Relaxed structures from a DFT study of the aqueous cleavage of the Ge-Si bond of Ge(GeH3)(SiH3)(OH)-SiH3 (a cluster model of SiGe) by HF2⁻; 3 further explicit waters

They can include metastable forms and fragments. Learned potentials proposed many of the starting structures.

The reactants' complex (2 F, 2 Ge, 17 H, 4 O and 2 Si atoms, charge -1, singlet), relaxed in B3LYP-D4 in a continuum of water:
27
pbc="F F F"
O -0.019 0.025 -0.306
Ge -0.353 -1.228 1.01
Si 0.575 -3.214 0.042
Ge -2.779 -1.307 1.317
Si 0.82 -0.442 2.952
F 1.591 2.31 -2.973
F -0.01 3.673 -2.074
O -1.298 2.413 -0.091
O 0.217 -0.101 -3.052
O 2.52 1.085 -0.665
H 1.662 0.649 -0.457
H 2.015 -3.006 -0.261
H -0.141 -3.546 -1.216
H 0.438 -4.345 0.995
H -3.469 -1.634 -0.022
H -3.291 0.056 1.823
H -3.148 -2.392 2.349
H 0.31 0.902 3.33
H 0.616 -1.374 4.092
H 2.275 -0.339 2.666
H 0.772 3.018 -2.52
H -1.084 2.867 0.738
H -0.833 2.928 -0.794
H 0.721 0.733 -3.148
H 0.08 -0.162 -2.079
H 2.323 1.559 -1.499
H -0.511 0.874 -0.161

The products' complex (2 F, 2 Ge, 17 H, 4 O and 2 Si atoms, charge -1, singlet), relaxed in B3LYP-D4 in a continuum of water:
27
pbc="F F F"
O 0.458 -1.204 -2.374
Ge 0.429 -0.21 -0.819
Si 2.418 1.049 -0.379
Ge -1.513 -0.652 0.592
Si 0.261 2.388 2.847
F -0.429 1.206 -1.839
F 1.382 -1.791 0.03
O -2.787 0.581 -3.031
O 1.897 -1.798 2.639
O -2.057 -2.152 -2.913
H 0.998 -1.993 -2.202
H 3.541 0.435 -1.136
H 2.284 2.472 -0.785
H 2.733 0.992 1.07
H -2.638 0.374 0.357
H -2.048 -2.065 0.275
H -1.106 -0.609 2.078
H 1.181 3.536 3.043
H -1.016 2.648 3.556
H -0.006 2.214 1.399
H 1.697 -1.781 1.671
H -2.675 -0.393 -3.041
H -1.957 0.888 -2.604
H 1.573 -0.946 2.967
H 0.886 1.157 3.386
H -1.13 -1.856 -2.725
H -2.376 -2.491 -2.062

An intermediate (2 F, 2 Ge, 17 H, 4 O and 2 Si atoms, charge -1, singlet), relaxed in B3LYP-D4 in a continuum of water:
27
pbc="F F F"
O 0.986 -0.51 1.714
Ge 1.529 -0.973 0.049
Si 0.28 -2.932 -0.569
Ge 2.05 1.009 -1.292
Si -1.691 -0.009 -2.301
F 3.179 -1.676 0.413
F -0.981 2.984 1.131
O 1.317 2.136 2.156
O -1.628 -0.8 2.341
O -2.379 1.152 0.663
H 1.152 0.455 1.903
H 0.632 -3.995 0.408
H 0.683 -3.356 -1.929
H -1.173 -2.656 -0.506
H 0.814 1.913 -1.39
H 3.2 1.754 -0.587
H 2.501 0.553 -2.69
H -2.535 -1.088 -2.976
H -0.342 -0.706 -2.467
H -1.563 0.922 -3.504
H -2.148 0.405 1.288
H 2.038 2.47 1.601
H 0.49 2.505 1.756
H -0.657 -0.771 2.137
H -1.926 -1.671 2.036
H -1.651 2.094 0.898
H -2.176 0.792 -0.285
